Relaxed structures: Sb3Zr on amorphous SiO2

The learned potential PET-MAD made the oxide and the electrode by melting and quenching. DFT then relaxed the atoms toward forces of 0.1 eV/Å.

A periodic stack of oxide and electrode (O68Sb33Si34Zr11), relaxed in r2SCAN:
146
Lattice="10.5 0 0 0 10.5 0 0 0 26.183" pbc="T T T"
Si 5.597 1.024 0.009
O 1.998 3.11 0.006
Si 2.459 7.231 0.125
O 6.728 7.647 0.192
O 4.184 1.714 0.343
O 2.003 5.68 0.271
Si 5.255 8.393 0.299
O 9.199 8.804 0.382
O 8.525 3.091 0.604
Si 2.966 2.455 1.096
Si 8.103 7.856 1.067
O 6.661 1.281 1.191
O 2.046 8.18 1.381
O 8.935 6.531 1.596
Si 8.008 1.982 1.741
O 4.874 8.587 1.849
O 2.015 1.435 1.907
O 9.095 0.818 2.122
O 3.56 3.537 2.162
O 7.536 8.524 2.42
Si 1.742 8.719 2.898
Si 6.01 8.692 2.947
O 0.158 9.202 2.914
Si 9.165 6.118 3.136
O 7.579 2.621 3.189
Si 9.751 0.001 3.394
Si 1.926 1.065 3.485
O 2.527 10.032 3.493
O 10.345 5.044 3.64
O 7.765 5.555 3.738
O 6.018 10.127 3.657
Si 3.677 3.489 3.784
O 2.259 7.463 3.81
O 5.663 7.472 3.917
O 0.389 1.002 4.021
O 5.177 3.083 4.206
O 2.716 2.25 4.284
O 9.69 7.191 4.314
O 3.323 4.973 4.37
O 8.579 10.129 4.494
Si 6.681 2.627 4.551
Si 2.829 6.429 4.928
Si 6.998 10.227 4.956
Si 10.45 5.926 5.067
Si 7.652 5.277 5.332
O 6.752 1.254 5.43
Si 5.634 7.526 5.523
O 7.281 3.741 5.571
O 1.402 6.077 5.734
O 4.043 7.132 5.813
O 6.396 8.975 5.891
O 6.584 6.286 5.979
O 9.197 5.37 6.075
Sb 2.207 0.131 7.748
Zr 8.924 4.671 8.348
Sb 1.429 2.943 8.572
Sb 9.304 1.803 8.945
Sb 5.974 4.512 8.912
Sb 7.143 7.086 8.946
Sb 2.645 8.152 9.184
Sb 0.27 6.332 9.382
Sb 4.322 0.215 9.756
Zr 1.241 0.393 10.555
Zr 4.943 7.044 10.801
Sb 9.6 9.035 10.808
Sb 7.804 3.383 10.93
Zr 0.382 3.705 11.136
Sb 2.976 5.062 11.15
Zr 8.566 6.462 11.459
Zr 1.36 7.426 11.822
Sb 3.54 9.289 12.198
Sb 2.371 2.113 12.737
Sb 9.879 1.256 12.894
Sb 6.11 5.404 12.933
Sb 6.68 8.319 12.921
Sb 5.396 1.966 13.089
Sb 10.183 5.219 13.518
Sb 10.088 8.298 14.165
Sb 3.008 4.973 14.285
Zr 1.897 10.269 14.318
Zr 7.99 6.224 15.095
Sb 8.259 3.041 15.218
Zr 0.765 3.103 15.202
Sb 2.94 7.65 15.261
Zr 5.556 3.856 15.491
Sb 4.573 0.9 15.671
Sb 6.986 8.962 15.742
Zr 0.609 6.234 16.368
Sb 5.317 6.838 16.666
Sb 0.286 9.208 16.894
Sb 1.935 1.015 17.067
Sb 2.982 4.019 17.192
Sb 10.069 3.526 17.837
Sb 7.289 4.471 17.77
Sb 8.58 7.233 17.876
Sb 2.503 6.507 18.596
Sb 0.002 5.71 19.519
O 3.622 9.496 19.956
O 3.598 1.853 20.177
O 4.903 4.328 20.232
O 8.097 0.188 20.27
O 5.338 7.08 20.404
O 10.212 8.891 20.436
O 6.068 2.035 20.744
Si 4.773 8.595 20.732
Si 3.214 0.388 20.765
O 5.875 9.801 20.82
O 1.608 0.322 20.925
Si 4.666 2.856 20.909
Si 6.766 0.638 21.1
Si 8.857 9.537 21.127
Si 5.197 5.631 21.191
Si 0.631 9.717 21.544
O 7.813 8.479 21.801
O 6.492 5.135 22.123
O 3.948 0.378 22.249
O 3.919 5.696 22.212
O 4.144 8.33 22.211
O 9.79 10.341 22.249
O 4.137 3.142 22.44
O 7.317 0.857 22.625
O 1.394 8.786 22.61
Si 4.326 9.595 23.193
Si 3.84 4.5 23.314
Si 7.179 8.379 23.313
O 5.915 9.415 23.604
O 6.533 6.987 23.749
Si 6.538 5.377 23.77
Si 7.644 1.384 24.109
O 8.631 2.667 24.114
O 2.407 4.525 24.079
O 8.544 8.539 24.156
Si 1.646 9.028 24.188
O 5.124 4.749 24.321
O 3.158 9.65 24.339
O 6.21 1.669 24.832
O 7.762 4.905 24.763
O 0.396 9.864 24.817
O 1.639 7.636 24.976
O 8.438 0.379 25.105
Si 9.332 9.548 25.131
Si 8.852 3.772 25.29
O 10.39 4.367 25.273
Si 1.529 4.459 25.465
O 4.051 7.456 25.937
O 5.379 9.93 25.998

A periodic stack of oxide and electrode (O68Sb33Si34Zr11), relaxed in r2SCAN:
146
Lattice="10.5 0 0 0 10.5 0 0 0 27.3897" pbc="T T T"
O 1.965 6.638 0.017
O 4.14 0.738 0.156
O 3.19 4.327 0.694
O 5.804 9.311 0.919
O 0.056 8.289 1.125
Si 7.195 8.516 1.07
Si 1.042 7.018 1.307
O 8.345 9.591 1.417
Si 4.75 10.436 1.394
O 0.208 5.64 1.538
O 0.073 0.326 1.997
O 2.203 2.074 1.977
O 3.499 9.619 2.027
Si 2.94 3.542 2.112
Si 9.811 9.399 2.062
O 7.035 7.376 2.247
O 5.472 1.053 2.326
O 10.397 3.041 2.437
Si 0.756 1.651 2.636
O 1.955 7.484 2.579
Si 0.367 4.572 2.753
O 4.313 3.302 2.921
O 4.48 7.302 2.943
O 1.969 4.456 3.042
Si 3.238 8.357 3.003
Si 5.962 7.703 3.413
Si 5.051 2.006 3.556
O 9.573 8.831 3.573
O 6.066 9.343 3.713
O 10.105 5.313 3.937
O 0.991 1.2 4.194
O 6.29 2.613 4.424
O 4.119 1.119 4.537
O 3.12 9.028 4.476
O 9.021 2.651 4.637
O 7.746 4.9 5.045
O 6.227 7.384 5.009
Si 7.56 3.26 5.131
Si 9.332 8.722 5.179
Si 9.27 5.517 5.289
Si 6.336 9.025 5.316
Si 3.698 10.281 5.353
O 9.341 7.126 5.609
Si 0.875 0.57 5.687
O 7.882 9.34 5.693
O 10.481 9.703 5.803
O 5.085 9.734 6.104
O 2.389 0.243 6.228
Si 9.554 2.87 6.203
O 9.992 4.458 6.356
O 0.161 1.765 6.589
O 7.952 2.822 6.707
Sb 5.693 6.098 8.956
Sb 10.404 6.95 9.208
Sb 1.893 4.845 9.348
Sb 2.537 8.487 9.435
Sb 0.5 0.023 9.498
Sb 8.181 4.933 9.632
Sb 7.231 8.659 9.742
Sb 4.773 2.317 9.909
Sb 7.695 2.086 10.039
Sb 1.45 2.341 10.884
Zr 4.685 7.672 11.251
Zr 6.064 4.511 11.673
Sb 4.596 10.431 11.721
Sb 3.295 5.065 11.912
Zr 8.634 6.941 11.884
Zr 1.28 7.063 11.882
Sb 10.218 9.609 12.074
Zr 7.321 9.942 12.637
Sb 10.229 4.656 12.708
Sb 7.452 2.248 12.925
Zr 3.729 2.299 12.95
Zr 10.451 1.865 13.525
Sb 6.277 7.018 13.491
Sb 3.177 7.928 13.896
Sb 2.188 0.17 14.362
Zr 7.835 4.603 14.601
Sb 10.129 6.835 14.622
Sb 4.853 4.415 14.677
Zr 1.965 5.158 14.698
Sb 5.801 10.243 15.118
Sb 9.181 10.398 15.441
Zr 7.811 7.884 15.707
Sb 2.383 2.599 16.01
Sb 10.055 3.336 16.1
Zr 4.751 7.519 16.317
Sb 6.498 2.368 16.506
Sb 7.037 5.532 17.325
Sb 1.977 6.393 17.436
Sb 2.66 9.182 17.46
Sb 8.826 1.339 17.898
Sb 7.1 9.127 18.331
Sb 9.044 7.107 18.486
Sb 4.409 5.596 18.743
Sb 4.553 8.336 19.486
O 0.774 3.56 20.144
O 3.091 2.461 20.902
O 5.553 1.28 21.183
Si 1.498 2.48 21.189
O 6.695 5.988 21.216
O 0.941 0.951 21.268
Si 0.306 4.505 21.438
O 9.187 4.582 21.442
O 0.625 8.67 21.379
Si 4.497 2.472 21.674
O 5.171 3.917 21.742
O 0.85 6.018 21.749
Si 8.142 5.705 21.976
O 8.995 7.07 22.116
Si 0.098 7.379 22.24
Si 0.811 10.104 22.173
Si 5.883 5.184 22.432
O 1.064 3.449 22.461
Si 5.493 0.641 22.704
O 4.805 9.685 22.861
O 2.158 9.97 23.072
O 9.952 10.151 23.094
O 4.381 1.798 23.171
O 7.317 5.011 23.25
O 4.766 5.887 23.338
O 6.865 0.77 23.543
O 0.267 7.826 23.826
Si 3.492 9.465 23.828
O 3.405 7.906 24.245
Si 9.81 9.069 24.331
O 0.462 2.041 24.636
O 8.366 8.377 24.59
Si 4.45 6.741 24.683
O 5.853 7.437 25.12
Si 6.943 0.877 25.176
O 3.751 10.328 25.157
O 8.413 1.44 25.601
Si 7.099 8.341 25.605
O 10.215 10.023 25.602
Si 10.024 1.159 25.692
O 5.639 1.719 25.67
O 2.94 2.221 25.809
O 3.789 5.762 25.81
O 6.691 9.896 25.767
Si 1.39 2.674 25.871
Si 4.13 1.15 26.005
O 1.507 4.289 26.093
Si 2.62 5.248 26.843
O 0.375 1.86 26.943
O 7.533 7.782 27.061

A periodic stack of oxide and electrode (O68Sb33Si34Zr11), relaxed in r2SCAN:
146
Lattice="10.5 0 0 0 10.5 0 0 0 27.789" pbc="T T T"
Si 2.576 5.988 0.047
Si 1.299 10.183 0.413
O 0.21 2.68 0.531
O 1.003 6.135 0.472
Si 10.477 7.403 0.471
O 0.802 8.727 0.861
O 6.016 9.096 1.02
O 3.416 5.184 1.206
Si 3.584 3.556 1.355
O 9.253 7.291 1.516
O 1.344 0.642 1.714
Si 0.895 2.192 1.935
O 2.245 3.061 2.13
O 4.86 2.966 2.156
O 6.712 0.951 2.311
Si 6.427 9.822 2.387
Si 8.882 7.809 2.997
O 7.753 9.013 2.973
Si 5.933 2.183 3.083
O 10.346 2.346 3.169
O 4.993 9.713 3.174
O 6.829 3.36 3.747
O 10.329 8.156 3.718
O 8.337 6.504 3.784
Si 4.283 0.142 4.295
O 2.782 0.834 4.26
O 5.263 1.435 4.373
O 10.068 4.505 4.605
Si 10.041 2.869 4.695
O 4.177 5.442 5.04
Si 9.035 5.707 5.013
O 1.808 6.516 5.076
Si 0.589 7.621 5.068
Si 7.204 3.568 5.325
O 8.558 2.565 5.392
O 4.144 9.589 5.51
O 0.751 2.183 5.564
Si 2.263 1.575 5.655
O 1.27 8.942 5.702
O 7.798 5.012 5.778
O 3.282 2.827 5.886
O 9.879 6.829 5.851
Si 3.125 6.304 6.042
Si 4.232 4.128 6.081
O 5.781 3.556 6.181
Si 2.754 9.29 6.315
O 2.394 0.364 6.785
O 3.217 7.755 6.833
O 3.371 5.089 7.178
Sb 10.31 5.354 8.76
Sb 9.776 8.247 8.912
Sb 2.475 2.63 9.495
Sb 5.407 6.973 9.821
Sb 10.199 1.482 9.909
Sb 3.782 9.569 9.936
Sb 5.433 1.596 10.205
Sb 1.779 5.339 10.809
Sb 7.769 8.104 10.938
Sb 9.167 3.985 10.995
Sb 1.002 8.739 11.117
Sb 6.36 4.722 11.633
Sb 7.465 0.377 11.889
Zr 3.808 3.403 12.034
Zr 3.472 7.451 12.112
Sb 1.515 1.658 12.27
Zr 4.396 0.222 12.672
Sb 8.818 6.556 13.38
Zr 0.498 4.299 13.454
Sb 9.813 9.346 13.805
Sb 3.197 5.392 14.037
Sb 8.298 3.18 14.221
Sb 5.525 8.366 14.236
Sb 2.341 9.244 14.2
Sb 4.998 2.307 14.56
Zr 6.249 5.319 14.557
Zr 7.249 0.33 14.899
Sb 1.042 1.978 15.398
Sb 0.403 6.137 15.811
Zr 3.162 7.353 16.24
Zr 3.474 0.353 16.301
Zr 3.143 3.832 16.403
Sb 9.207 9.212 16.684
Zr 6.704 3.045 16.837
Zr 6.51 8.202 16.989
Sb 9.248 1.618 17.078
Sb 8.208 5.724 17.126
Sb 5.247 5.605 17.61
Sb 6.133 0.366 17.72
Sb 1.582 9.479 18.169
Sb 1.706 5.881 18.361
Sb 2.038 2.322 18.558
Sb 4.251 8.637 18.75
Sb 4.776 3.281 19.093
O 7.652 2.057 20.487
O 10.087 0.43 21.024
O 10.01 3.102 21.044
Si 9.134 1.746 21.231
O 0.138 8.147 21.369
O 0.754 5.45 21.727
O 5.742 0.733 21.813
Si 6.854 1.921 21.946
Si 10.354 9.632 22.016
Si 10.497 4.082 22.227
Si 0.723 6.966 22.351
O 8.324 1.624 22.669
O 8.921 9.487 22.729
O 2.196 7.488 22.825
O 6.15 3.034 22.929
O 3.831 9.595 22.935
O 1.142 9.873 23.019
O 9.234 4.577 23.15
Si 5.13 0.02 23.162
O 0.911 3.155 23.213
Si 2.436 8.961 23.494
O 10.276 6.891 23.68
O 6.414 9.716 23.728
Si 8.009 9.627 24.029
O 4.717 1.229 24.175
Si 5.576 2.6 24.409
Si 9.676 5.551 24.385
Si 0.877 3.298 24.833
O 8.198 8.264 24.813
O 8.512 0.33 24.979
O 4.702 3.735 25.149
O 0.425 4.832 25.138
O 2.539 8.795 25.111
O 6.761 2.246 25.438
O 2.305 2.864 25.408
O 8.47 5.832 25.423
O 10.314 2.385 25.61
Si 7.619 1.067 26.104
Si 8.366 7.324 26.071
Si 3.449 3.687 26.176
O 4.854 8.846 26.35
O 2.867 5.16 26.473
Si 3.269 8.782 26.566
O 9.781 7.572 26.815
O 6.776 10.394 26.786
O 7.104 7.637 27.021
Si 10.104 1.803 27.096
O 0.249 0.323 27.156
Si 6.196 8.973 27.224
O 8.509 1.718 27.277
O 3.059 7.473 27.486
O 2.73 10.031 27.454
O 3.746 2.989 27.616

A periodic stack of oxide and electrode (O68Sb33Si34Zr11), relaxed in r2SCAN:
146
Lattice="10.5 0 0 0 10.5 0 0 0 26.7488" pbc="T T T"
Si 7.499 4.411 0.243
O 6.234 5.42 0.197
Si 4.694 5.837 0.495
O 2.815 2.431 0.744
O 0.272 3.234 0.696
O 8.866 5.146 0.697
O 8.861 10.02 1.087
O 7.269 3.2 1.3
O 0.867 5.756 1.275
O 4.539 7.219 1.336
Si 3.54 8.492 1.341
Si 10.225 4.606 1.38
O 4.067 4.675 1.418
Si 3.667 3.193 1.879
O 2.098 8.035 1.913
O 9.938 7.816 2.018
O 4.996 2.305 2.103
Si 0.859 7.066 2.238
O 4.156 9.662 2.267
Si 9.291 9.231 2.433
Si 6.479 2.705 2.623
O 9.936 4.414 2.973
O 2.691 3.361 3.156
O 7.933 9.143 3.309
O 10.436 9.928 3.341
O 7.326 1.529 3.399
O 6.245 3.885 3.73
O 7.2 6.621 3.714
O 0.863 6.507 3.772
Si 4.429 9.846 3.834
O 0.576 1.837 3.876
Si 7.024 8.184 4.214
O 4.846 0.853 4.27
Si 1.727 2.884 4.347
Si 0.025 5.204 4.276
O 5.529 8.759 4.303
Si 0.072 0.461 4.572
O 3.028 9.717 4.643
Si 7.766 1.381 4.986
O 1.026 4.176 5.033
O 9.123 0.606 5.23
O 9.298 5.652 5.233
Si 7.795 6.238 5.217
Si 6.491 3.761 5.334
O 2.617 2.016 5.369
O 7.873 2.914 5.508
Si 2.637 0.411 5.697
O 7.648 7.803 5.71
O 1.051 0.059 5.826
Si 5.153 1.254 5.839
O 6.663 0.654 5.958
O 5.288 2.877 6
O 6.762 5.221 5.954
O 3.966 0.504 6.699
Sb 8.254 3.315 8.734
Sb 0.604 2.522 8.938
Sb 3.225 4.64 9.129
Sb 10.229 10.174 9.133
Sb 1.475 7.028 9.181
Sb 3.836 8.703 9.196
Sb 5.556 6.386 9.305
Sb 6.223 1.832 9.916
Sb 7.742 9.858 10.477
Sb 9.724 5.128 10.719
Sb 2.424 0.979 10.981
Zr 6.943 4.561 11.249
Zr 9.463 1.763 11.355
Zr 1.738 3.727 11.51
Zr 1.236 8.923 11.499
Zr 3.65 6.445 11.582
Sb 4.506 9.353 12.003
Sb 4.534 3.877 12.924
Sb 0.926 6.334 12.898
Sb 7.309 6.808 12.97
Sb 9.242 9.657 13.058
Sb 7.672 2.861 13.37
Sb 0.42 2.636 13.904
Zr 3.08 1.254 13.982
Sb 2.392 9.048 14.236
Sb 4.492 7.023 14.508
Sb 5.669 0.024 14.719
Zr 9.175 5.095 14.692
Zr 2.483 4.687 14.758
Zr 8.62 1.052 15.337
Zr 5.779 2.826 15.5
Zr 7.17 8.157 15.523
Sb 10.066 7.763 15.869
Sb 1.211 0.528 16.239
Sb 6.716 5.38 16.359
Sb 3.062 2.656 16.936
Sb 8.707 3.385 17.237
Sb 0.53 5.328 17.162
Sb 3.294 6.036 17.279
Sb 5.002 9.581 17.564
Sb 8.736 9.804 17.825
Sb 6.513 1.608 18.06
Sb 2.24 8.92 18.069
Sb 6.889 7.79 18.55
O 4.928 4.355 19.837
O 2.604 2.619 20.792
O 10.318 3.628 20.879
O 7.48 3.681 20.862
Si 3.701 3.884 20.873
O 2.4 4.922 21.027
Si 6.034 4.42 21.1
O 8.967 1.44 21.239
O 10.369 9.516 21.319
Si 1.391 3.635 21.362
Si 8.873 3.053 21.47
O 6.349 5.945 21.585
O 8.575 7.365 21.662
Si 9.697 0.31 22.126
O 4.858 3.758 22.08
Si 9.549 8.476 22.31
Si 7.351 6.754 22.564
O 1.285 3.424 22.963
O 8.724 9.774 22.971
O 8.727 3.286 23.063
O 0.209 1.006 23.179
O 10.422 7.716 23.441
O 6.753 8.032 23.35
O 2.174 5.678 23.724
O 7.905 5.726 23.668
Si 8.654 4.412 24.22
Si 1.226 4.457 24.185
O 3.328 7.944 24.228
O 5.064 9.921 24.382
O 10.186 4.806 24.561
Si 6.384 8.933 24.638
Si 0.459 0.593 24.732
O 1.122 9.624 24.758
Si 2.708 6.618 24.907
Si 0.379 8.194 24.932
Si 4.189 8.842 25.252
O 1.404 1.573 25.543
O 7.825 3.858 25.491
O 7.412 9.744 25.541
O 9.574 0.583 25.557
O 1.921 4.006 25.562
O 1.35 7.135 25.652
O 5.539 7.968 25.658
O 3.77 5.954 25.914
O 9.594 8.421 25.875
Si 8.847 9.817 26.235
Si 1.571 2.799 26.561
O 3.382 9.158 26.61

A periodic stack of oxide and electrode (O68Sb33Si34Zr11), relaxed in r2SCAN:
146
Lattice="10.5 0 0 0 10.5 0 0 0 26.9544" pbc="T T T"
O 6.195 4.319 0.133
Si 1.222 5.981 0.316
O 1.843 1.698 0.526
Si 0.906 3.042 0.683
O 5.071 7.964 0.745
O 7.868 9.514 0.795
O 1.453 4.522 1.001
O 1.379 9.629 1.022
O 0.739 7.074 1.42
Si 6.098 5.032 1.567
O 7.336 6.146 1.723
O 4.608 5.638 1.778
O 10.305 2.805 1.863
Si 4.431 7.249 2.033
Si 1.46 8.385 2.067
O 6.85 0.727 2.325
O 2.968 7.86 2.336
Si 7.971 10.007 2.3
O 9.463 0.07 2.608
O 6.67 4.22 2.903
Si 7.806 5.427 3.142
O 9.329 4.906 3.194
Si 10.109 3.493 3.32
O 5.312 7.533 3.327
O 7.686 8.81 3.378
O 0.771 8.922 3.456
Si 6.036 0.981 3.674
Si 0.041 10.346 3.812
O 1.236 0.973 3.974
O 4.671 1.808 3.981
O 1.072 3.596 4.052
Si 6.634 7.823 4.177
O 5.615 10 4.186
O 9.241 2.554 4.302
O 7.49 6.434 4.366
O 7.087 1.513 4.772
Si 1.425 2.286 4.962
O 9.652 0.068 5.185
Si 9.436 1.64 5.648
Si 4.223 1.653 5.575
O 2.852 2.444 5.671
O 6.023 8.162 5.698
Si 5.485 9.692 5.787
O 4.096 0.061 6.053
O 0.382 2.13 6.203
Si 6.835 1.506 6.382
O 5.411 2.307 6.522
O 8.333 1.933 6.826
O 6.555 10.45 6.76
Sb 0.73 5.522 7.352
Sb 3.573 5.601 7.908
Sb 7.196 5.505 8.706
Sb 0.316 8.008 8.707
Sb 7.912 8.207 8.849
Sb 9.668 4.28 9.446
Sb 2.403 2.966 9.583
Sb 6.067 1.848 9.834
Sb 3.86 7.705 9.79
Sb 9.39 0.841 10.232
Zr 4.727 4.493 10.383
Zr 1.562 5.849 10.452
Sb 1.775 0.407 11.071
Zr 9.136 6.813 11.2
Zr 0.096 2.875 11.881
Zr 4.117 1.771 12.042
Sb 6.319 6.352 11.955
Sb 8.098 9.52 12.094
Sb 7.246 2.909 12.15
Sb 1.062 8.189 12.236
Sb 2.783 4.225 12.776
Zr 3.694 7.006 12.802
Sb 4.74 9.608 13.026
Sb 10.398 5.339 13.488
Sb 9.844 0.7 13.964
Zr 5.394 4.184 14.107
Zr 2.015 10.208 14.212
Zr 6.873 0.716 14.267
Sb 7.754 5.926 14.491
Zr 9.52 8.257 14.456
Sb 4.138 1.635 15.022
Sb 1.801 7.622 15.518
Sb 4.588 6.559 15.699
Sb 6.674 8.811 15.831
Sb 8.01 3.038 15.884
Sb 3.696 4.006 16.729
Sb 1.178 1.242 16.842
Zr 8.982 0.067 16.863
Sb 3.012 9.579 17.279
Sb 9.645 7.481 17.373
Sb 6.438 1.161 17.672
Sb 6.296 4.085 17.884
Sb 7.348 8.734 18.593
Sb 0.5 9.489 18.778
O 9.327 4.171 19.84
O 1.276 2.792 20.245
O 1.22 5.513 20.189
Si 0.372 4.129 20.471
O 2.456 0.379 21.202
O 2.486 7.979 21.236
Si 8.729 4.497 21.376
Si 1.895 6.422 21.411
Si 1.546 1.737 21.484
O 8.603 6.106 21.532
O 9.513 8.544 21.569
O 0.055 1.018 21.683
O 7.4 3.77 21.938
O 3.043 5.379 21.932
O 10.205 4.068 22.012
Si 2.334 9.442 22.031
Si 10.023 10.014 22.167
Si 9.606 7.1 22.342
O 0.652 6.625 22.409
O 2.324 2.767 22.573
O 4.837 3.555 22.787
O 0.909 9.484 22.846
Si 3.289 4.085 22.916
O 8.626 10.359 22.885
Si 6.402 3.265 23.146
O 3.386 9.623 23.245
O 6.729 1.678 23.4
O 9.16 6.985 23.887
Si 8.024 0.874 23.96
O 9.23 1.917 24.308
O 3.037 4.826 24.378
O 6.739 4.027 24.521
O 2.5 7.605 24.541
Si 2.963 9.178 24.751
Si 3.222 6.258 25.15
O 7.769 0.012 25.31
O 4.797 6.619 25.324
Si 9.331 6.687 25.465
O 1.927 10.196 25.509
O 4.32 9.217 25.615
O 6.761 8.205 25.717
Si 9.554 2.133 25.873
O 8.249 5.569 25.935
Si 7.385 4.203 25.987
O 0.233 6.066 25.993
Si 5.238 7.981 26.102
O 9.257 8.203 26.068
O 0.233 3.191 26.16
Si 7.959 9.162 26.202
O 8.21 2.863 26.446
O 10.159 0.723 26.509
O 2.695 6.259 26.68
Si 1.222 0.29 26.863

A periodic stack of oxide and electrode (O68Sb33Si34Zr11), relaxed in r2SCAN:
146
Lattice="10.5 0 0 0 10.5 0 0 0 25.235" pbc="T T T"
Si 6.681 0.054 0.043
Si 6.565 5.316 0.37
O 8.978 3.101 0.538
Si 3.832 6.45 0.515
O 2.976 5.11 0.895
Si 4.009 0.751 0.989
O 5.344 6.154 0.954
Si 0.332 7.611 1.03
O 5.362 10.317 0.96
O 7.954 10.482 1.023
O 0.616 6.02 1.107
O 9.214 7.79 1.072
O 0.927 3.339 1.34
O 3.383 7.763 1.309
O 2.733 10.327 1.329
O 7.765 5.487 1.452
Si 1.562 4.826 1.629
Si 9.933 2.846 1.82
O 4.101 1.905 2.135
Si 8.379 6.837 2.082
Si 2.657 8.934 2.13
O 1.097 8.458 2.203
O 9.778 1.289 2.351
Si 8.281 0.593 2.482
O 7.332 1.875 2.716
O 7.186 7.671 2.774
O 9.474 3.846 3.002
O 1.662 4.872 3.248
O 9.525 6.543 3.177
O 5.616 3.742 3.414
O 3.45 9.259 3.527
Si 4.432 2.568 3.592
O 7.938 10.011 3.666
Si 6.734 2.655 3.997
O 3.452 6.76 3.952
Si 7.304 8.556 4.125
O 3.068 2.966 4.368
O 5.487 1.691 4.546
Si 4.138 8.171 4.535
Si 9.441 3.868 4.62
Si 1.861 4.022 4.62
O 5.744 8.489 4.704
Si 9.675 6.805 4.754
O 7.998 3.117 4.924
O 0.441 3.295 5.03
O 0.732 7.219 5.073
O 8.467 7.876 5.097
Si 2.313 6.737 5.194
O 9.358 5.32 5.357
O 2.251 5.186 5.709
O 3.204 7.963 5.918
Sb 7.033 5.034 7.633
Sb 8.511 1.44 7.708
Sb 0.816 0.533 8.327
Sb 7.364 9.362 8.326
Sb 3.989 0.25 8.398
Sb 4.036 7.577 9.041
Sb 4.871 4.596 9.386
Sb 0.558 3.122 9.656
Sb 9.683 8.028 9.707
Zr 8.218 3.66 9.943
Zr 6.988 6.786 10.054
Zr 1.839 9.072 10.297
Zr 9.045 0.476 10.42
Zr 3.242 2.206 10.491
Sb 6.192 1.726 10.586
Zr 5.411 9.46 10.783
Sb 1.649 6.379 11.587
Sb 8.784 5.625 12.072
Sb 4.752 6.911 12.182
Zr 5.96 4.204 12.293
Sb 3.355 10.492 12.49
Zr 0.423 3.56 12.61
Sb 0.539 0.37 12.688
Sb 8.232 2.494 12.789
Sb 7.53 9.643 12.779
Zr 10 8.159 13.131
Sb 3.351 3.406 13.195
Zr 5.756 1.31 13.889
Sb 1.118 6.057 14.483
Zr 8.938 4.799 14.884
Sb 7.891 7.443 15.143
Sb 6.009 4.306 15.291
Sb 3.759 7.214 15.381
Sb 10.43 2.354 15.609
Sb 2.635 9.958 15.827
Sb 3.629 2.287 15.86
Sb 10.092 9.505 16.008
Sb 5.909 9.581 16.111
Sb 7.495 2.045 16.333
Sb 0.639 4.59 17.226
Sb 8.847 6.027 17.878
Sb 2.976 6.971 18.146
Sb 0.281 8.114 18.402
Sb 3.908 9.703 18.359
O 7.502 10.354 19.521
O 9.388 1.733 19.794
O 1.756 2.04 19.97
O 6.617 7.531 19.966
O 4.379 2.763 20.216
O 6.943 2.539 20.252
Si 7.922 1.247 20.353
Si 7.017 9.047 20.413
Si 0.24 2.076 20.615
O 1.294 5.877 20.59
O 5.814 4.987 20.655
Si 5.717 3.372 20.921
Si 3.032 2.324 20.986
Si 6.453 6.39 21.19
O 0.064 3.575 21.282
O 5.979 9.759 21.499
O 8.17 8.847 21.596
O 0.329 0.895 21.696
Si 1.279 4.59 21.659
O 3.081 7.486 21.746
O 2.578 3.647 21.824
O 7.899 5.956 21.819
Si 1.588 6.915 21.855
O 7.934 0.874 21.97
O 3.363 1.103 22.005
O 0.637 8.172 22.174
O 5.549 7.173 22.301
O 5.552 3.115 22.537
Si 7.319 9.941 22.493
O 1.364 5.658 22.915
Si 4.165 7.769 22.918
Si 0.267 0.73 23.28
Si 8.454 6.015 23.349
Si 3.257 0.315 23.421
O 7.927 3.132 23.36
O 3.985 9.346 23.366
O 9.117 7.429 23.627
Si 10.326 8.45 23.557
O 9.771 9.988 23.63
O 1.689 0.182 23.777
O 9.55 4.88 23.814
O 10.388 2.19 23.869
Si 6.428 2.898 23.884
O 6.984 9.561 24.021
Si 9.278 3.324 24.198
O 7.125 5.96 24.246
O 3.8 6.821 24.178
O 6.441 1.43 24.501
O 3.813 1.223 24.671
O 0.807 8.175 24.823
O 6.059 3.844 25.154
